Relaxed point defects in InSb (F-43m)

Each is one defect in a periodic cell, named by the atoms that it adds and removes. Nearby atoms may have rearranged, and its site needn't be the most stable one. Unless it was free, the lattice is the bulk crystal's, which may come from another functional.

One interstitial Mn atom (In27MnSb27, charge +3), loosely relaxed in r2SCAN:
55
Lattice="9.8343 0 -9.8343 0 9.8343 -9.8343 9.8343 9.8343 0" pbc="T T T"
Sb 14.792 14.689 -18.104
Sb 11.539 11.496 -17.997
Sb 18.021 17.983 -18.024
In 13.107 9.804 -16.358
In 9.822 6.552 -16.348
Sb 14.769 11.453 -14.764
Sb 18.004 14.719 -14.755
Sb 14.651 17.887 -14.79
Sb 11.474 8.168 -14.742
Sb 8.238 11.491 -14.729
Sb 11.581 14.86 -14.68
In 9.829 3.287 -13.088
In 6.647 6.615 -13.122
In 9.853 9.817 -13.124
In 13.123 13.019 -13.114
Mn 13.129 16.527 -13.063
Sb 11.475 4.906 -11.488
Sb 8.212 8.22 -11.453
Sb 14.752 8.164 -11.491
Sb 4.952 11.438 -11.492
Sb 11.466 11.456 -11.467
Sb 17.996 11.476 -11.491
Sb 8.221 14.721 -11.474
Sb 14.683 14.83 -11.52
Sb 11.526 17.923 -11.437
In 9.841 6.542 -9.868
In 13.123 9.802 -9.872
In 6.569 3.303 -9.786
In 6.57 9.841 -9.819
In 9.845 13.099 -9.832
In 9.777 0.126 -9.73
In 3.292 6.523 -9.642
Sb 11.429 8.216 -8.253
Sb 8.201 4.956 -8.196
Sb 4.958 8.216 -8.155
Sb 8.195 11.482 -8.198
Sb 14.687 11.477 -8.214
Sb 11.433 14.698 -8.138
In 13.085 6.505 -6.776
In 6.621 0.126 -6.628
In 9.846 3.337 -6.571
In 9.821 9.836 -6.581
In 6.547 13.101 -6.566
In 3.27 3.265 -6.501
In 6.544 6.537 -6.531
Sb 8.174 8.214 -4.951
Sb 4.912 4.902 -4.909
Sb 11.434 11.437 -4.908
In 3.28 0.037 -3.28
In 6.561 3.291 -3.298
In 3.278 6.54 -3.283
In 9.739 6.625 -3.26
In 6.544 9.811 -3.269
In 3.282 3.262 -0.061
In 6.571 6.55 -0.044

One interstitial Mn atom (In27MnSb27, charge +1, atomic moments summing to 3.8 μB), relaxed in r2SCAN:
55
Lattice="9.8343 0 -9.8343 0 9.8343 -9.8343 9.8343 9.8343 0" pbc="T T T"
In 16.416 16.429 -19.654
Sb 11.47 11.507 -18.038
Sb 14.803 14.754 -17.991
Sb 18.021 18.089 -18.028
In 13.157 16.427 -16.357
In 19.652 16.434 -16.423
Sb 11.467 8.193 -14.755
Sb 14.742 11.432 -14.75
Sb 18.013 14.758 -14.79
Sb 14.746 18.143 -14.761
Sb 8.214 11.528 -14.742
Mn 14.783 14.1 -14.707
Sb 11.519 14.755 -14.709
In 9.779 9.793 -13.15
In 16.328 16.412 -13.172
In 9.827 3.312 -13.104
In 13.115 6.569 -13.113
In 9.856 16.429 -13.093
In 12.947 12.98 -12.944
Sb 11.482 4.934 -11.471
Sb 8.161 8.149 -11.498
Sb 14.755 8.197 -11.472
Sb 4.932 11.525 -11.457
Sb 18.034 11.505 -11.474
Sb 14.705 14.745 -11.5
Sb 8.206 14.78 -11.47
Sb 11.478 18.09 -11.484
Sb 11.373 11.351 -11.384
In 6.516 9.798 -9.876
In 13.081 16.43 -9.856
In 9.835 0.034 -9.836
In 6.565 3.308 -9.848
In 13.12 3.314 -9.812
In 9.828 6.551 -9.84
In 13.148 9.801 -9.792
In 9.828 13.143 -9.832
Sb 8.278 11.357 -8.28
Sb 8.194 4.933 -8.19
Sb 4.909 8.19 -8.2
Sb 11.487 8.16 -8.185
Sb 14.736 11.525 -8.215
Sb 11.462 14.777 -8.208
In 6.725 12.991 -6.7
In 6.571 0.096 -6.573
In 3.274 3.323 -6.564
In 9.86 3.315 -6.556
In 6.556 6.569 -6.554
In 3.235 9.825 -6.598
In 9.884 9.803 -6.52
Sb 4.918 4.938 -4.917
Sb 8.2 8.198 -4.916
Sb 11.459 11.528 -4.932
In 3.266 0.095 -3.266
In 6.565 3.319 -3.272
In 6.593 9.83 -3.244

One interstitial Mn atom (In27MnSb27, charge -1, atomic moments summing to 3.8 μB), loosely relaxed in r2SCAN:
55
Lattice="9.8343 0 -9.8343 0 9.8343 -9.8343 9.8343 9.8343 0" pbc="T T T"
In 9.928 9.957 -19.609
Sb 11.596 11.592 -17.992
Sb 14.859 14.845 -18.007
Sb 18.126 18.126 -17.992
In 9.953 6.705 -16.304
In 6.667 9.935 -16.337
Sb 14.987 11.565 -14.842
Sb 18.134 14.819 -14.773
Sb 14.823 18.093 -14.75
Sb 11.557 8.383 -14.657
Sb 8.341 11.532 -14.676
Sb 11.556 14.935 -14.704
In 11.95 11.883 -14.111
Mn 13.948 13.887 -13.966
In 15.968 15.919 -13.282
In 13.179 6.636 -13.1
In 3.35 9.896 -13.119
In 6.642 13.172 -13.097
In 9.636 9.648 -12.874
Sb 7.863 7.853 -11.61
Sb 11.534 4.991 -11.467
Sb 14.817 8.303 -11.471
Sb 4.99 11.528 -11.468
Sb 18.13 11.569 -11.46
Sb 8.248 14.85 -11.451
Sb 14.317 14.359 -11.407
Sb 11.546 18.136 -11.428
Sb 11.308 11.381 -11.348
In 6.559 3.343 -9.878
In 9.776 6.612 -9.898
In 6.592 9.747 -9.918
In 16.462 6.684 -9.816
In 13.136 9.898 -9.812
In 3.389 13.218 -9.832
In 9.856 13.196 -9.787
In 13.108 16.374 -9.839
Sb 11.47 8.213 -8.264
Sb 8.251 11.429 -8.302
Sb 8.203 4.951 -8.213
Sb 4.961 8.157 -8.243
Sb 14.824 11.506 -8.175
Sb 11.488 14.825 -8.125
In 6.785 13.161 -6.668
In 3.345 3.326 -6.564
In 6.607 6.591 -6.552
In 13.157 6.693 -6.604
In 3.443 9.89 -6.592
In 9.896 9.874 -6.589
In 9.919 3.425 -6.545
Sb 4.972 4.965 -4.898
Sb 8.245 8.255 -4.931
Sb 11.536 11.506 -4.94
In 0.096 3.342 -3.305
In 6.667 9.924 -3.26
In 9.878 6.702 -3.223

One interstitial Mn atom (In27MnSb27, charge -3, atomic moments summing to 3.7 μB), relaxed in r2SCAN:
55
Lattice="9.8343 0 -9.8343 0 9.8343 -9.8343 9.8343 9.8343 0" pbc="T T T"
Sb 14.998 14.847 -18.172
Sb 11.57 11.646 -18.071
Sb 18.093 18.216 -18.08
In 9.97 6.823 -16.375
In 13.298 10.101 -16.389
In 13.515 15.8 -15.957
Sb 14.98 11.913 -14.975
Sb 18.167 14.873 -14.929
Sb 8.245 11.504 -14.753
Sb 14.774 18.121 -14.8
Sb 11.583 8.494 -14.717
Sb 11.304 14.513 -14.35
Mn 13.834 14.031 -13.845
In 15.913 15.831 -13.487
In 16.386 10.114 -13.284
In 13.146 6.708 -13.124
In 9.527 9.594 -13.061
In 12.67 11.754 -12.93
Sb 7.869 7.743 -11.678
Sb 14.743 8.484 -11.564
Sb 18.079 11.65 -11.558
Sb 11.518 5.041 -11.493
Sb 4.998 11.508 -11.489
Sb 8.181 14.897 -11.504
Sb 11.505 18.155 -11.501
Sb 14.3 14.443 -11.31
Sb 10.896 10.946 -10.938
In 16.407 6.818 -9.964
In 6.677 9.721 -10.001
In 9.894 0.2 -9.886
In 6.544 3.376 -9.885
In 3.3 6.682 -9.822
In 9.838 6.719 -9.83
In 9.861 13.312 -9.847
In 13.042 9.636 -9.577
Sb 8.435 11.327 -8.401
Sb 14.742 11.513 -8.253
Sb 8.211 4.953 -8.216
Sb 4.97 8.313 -8.212
Sb 11.508 14.905 -8.17
Sb 11.705 7.763 -7.897
In 6.946 13.109 -6.892
In 10.031 9.708 -6.656
In 6.555 0.112 -6.57
In 3.316 3.347 -6.597
In 9.883 3.371 -6.552
In 6.599 6.629 -6.59
Sb 8.207 8.328 -4.961
Sb 11.495 11.523 -4.985
Sb 4.938 5.016 -4.929
In 0.075 3.438 -3.385
In 3.338 0.094 -3.337
In 6.604 3.341 -3.308
In 9.806 6.699 -3.287
In 3.415 3.431 -0.058

One interstitial Mn atom (In27MnSb27, charge -2, atomic moments summing to 3.2 μB), loosely relaxed in r2SCAN:
55
Lattice="9.8343 0 -9.8343 0 9.8343 -9.8343 9.8343 9.8343 0" pbc="T T T"
In 9.941 9.941 -19.63
Sb 11.593 11.579 -18.01
Sb 14.858 14.833 -18.049
Sb 18.126 18.111 -18.002
In 9.945 6.665 -16.316
In 6.64 9.896 -16.331
In 13.241 9.962 -16.318
In 9.95 13.217 -16.327
Sb 14.978 11.693 -14.796
Sb 18.137 14.8 -14.775
Sb 14.817 18.058 -14.753
Sb 11.54 8.316 -14.66
Sb 8.291 11.508 -14.682
Sb 11.59 14.99 -14.717
In 11.924 11.952 -14.227
Mn 13.934 13.992 -13.825
In 15.982 15.9 -13.255
In 13.157 6.605 -13.103
In 3.346 9.863 -13.126
In 16.453 9.961 -13.118
In 6.609 13.135 -13.108
In 9.67 9.67 -12.91
Sb 7.893 7.871 -11.631
Sb 11.529 4.97 -11.454
Sb 14.798 8.303 -11.492
Sb 4.985 11.495 -11.468
Sb 18.117 11.553 -11.452
Sb 8.238 14.826 -11.477
Sb 11.352 11.435 -11.432
Sb 11.543 18.096 -11.433
Sb 14.373 14.393 -11.257
In 9.765 6.602 -9.903
In 16.461 6.679 -9.851
In 6.593 9.723 -9.914
In 13.114 9.926 -9.853
In 3.376 13.173 -9.851
In 6.612 3.339 -9.814
In 3.313 6.587 -9.778
In 9.873 13.176 -9.823
Sb 11.468 8.223 -8.293
Sb 8.257 11.426 -8.32
Sb 8.251 4.944 -8.159
Sb 4.947 8.231 -8.164
Sb 14.83 11.48 -8.182
Sb 11.491 14.811 -8.145
In 13.167 6.697 -6.653
In 6.79 13.167 -6.695
In 3.352 3.319 -6.572
In 6.607 6.6 -6.557
In 9.891 9.868 -6.596
Sb 4.975 4.963 -4.9
Sb 8.225 8.278 -4.923
Sb 11.542 11.493 -4.939
In 0.091 3.327 -3.303
In 9.864 6.686 -3.252

One interstitial Mn atom (In27MnSb27, atomic moments summing to 4.4 μB), loosely relaxed in r2SCAN:
55
Lattice="9.8343 0 -9.8343 0 9.8343 -9.8343 9.8343 9.8343 0" pbc="T T T"
In 16.412 16.41 -19.647
Sb 11.456 11.523 -18.052
Sb 14.819 14.734 -17.957
Sb 18.032 18.079 -18.03
In 13.072 9.866 -16.429
In 9.869 13.163 -16.367
Sb 11.474 8.222 -14.757
Sb 14.726 11.514 -14.775
Sb 18.109 14.755 -14.796
Sb 14.729 18.148 -14.772
Sb 8.215 11.517 -14.745
Mn 14.755 14.254 -14.74
Sb 11.563 14.733 -14.691
In 16.192 16.241 -13.3
In 13.12 6.594 -13.11
In 9.739 9.758 -13.131
In 16.402 9.877 -13.105
In 9.869 16.408 -13.099
In 13 12.983 -12.872
Sb 8.051 8.054 -11.613
Sb 11.494 4.957 -11.46
Sb 14.769 8.216 -11.464
Sb 4.93 11.516 -11.455
Sb 18.027 11.536 -11.479
Sb 8.206 14.772 -11.471
Sb 11.475 18.08 -11.471
Sb 11.35 11.324 -11.379
Sb 14.7 14.749 -11.386
In 9.816 0.049 -9.852
In 9.777 6.584 -9.892
In 6.541 9.762 -9.92
In 6.564 3.304 -9.797
In 13.137 3.328 -9.808
In 3.234 6.598 -9.81
In 13.134 9.803 -9.783
In 9.834 13.133 -9.829
Sb 8.289 11.33 -8.305
Sb 8.211 4.954 -8.175
Sb 4.912 8.222 -8.191
Sb 11.458 8.155 -8.212
Sb 14.741 11.501 -8.193
Sb 11.472 14.761 -8.194
In 6.789 12.992 -6.665
In 6.571 0.072 -6.566
In 3.286 3.31 -6.55
In 0.02 6.598 -6.597
In 6.562 6.593 -6.549
In 13.138 6.607 -6.546
In 9.892 9.803 -6.533
Sb 4.922 4.951 -4.913
Sb 8.211 8.214 -4.9
Sb 11.477 11.505 -4.926
In 3.268 0.075 -3.263
In 0.036 3.31 -3.273
In 6.561 3.306 -3.277
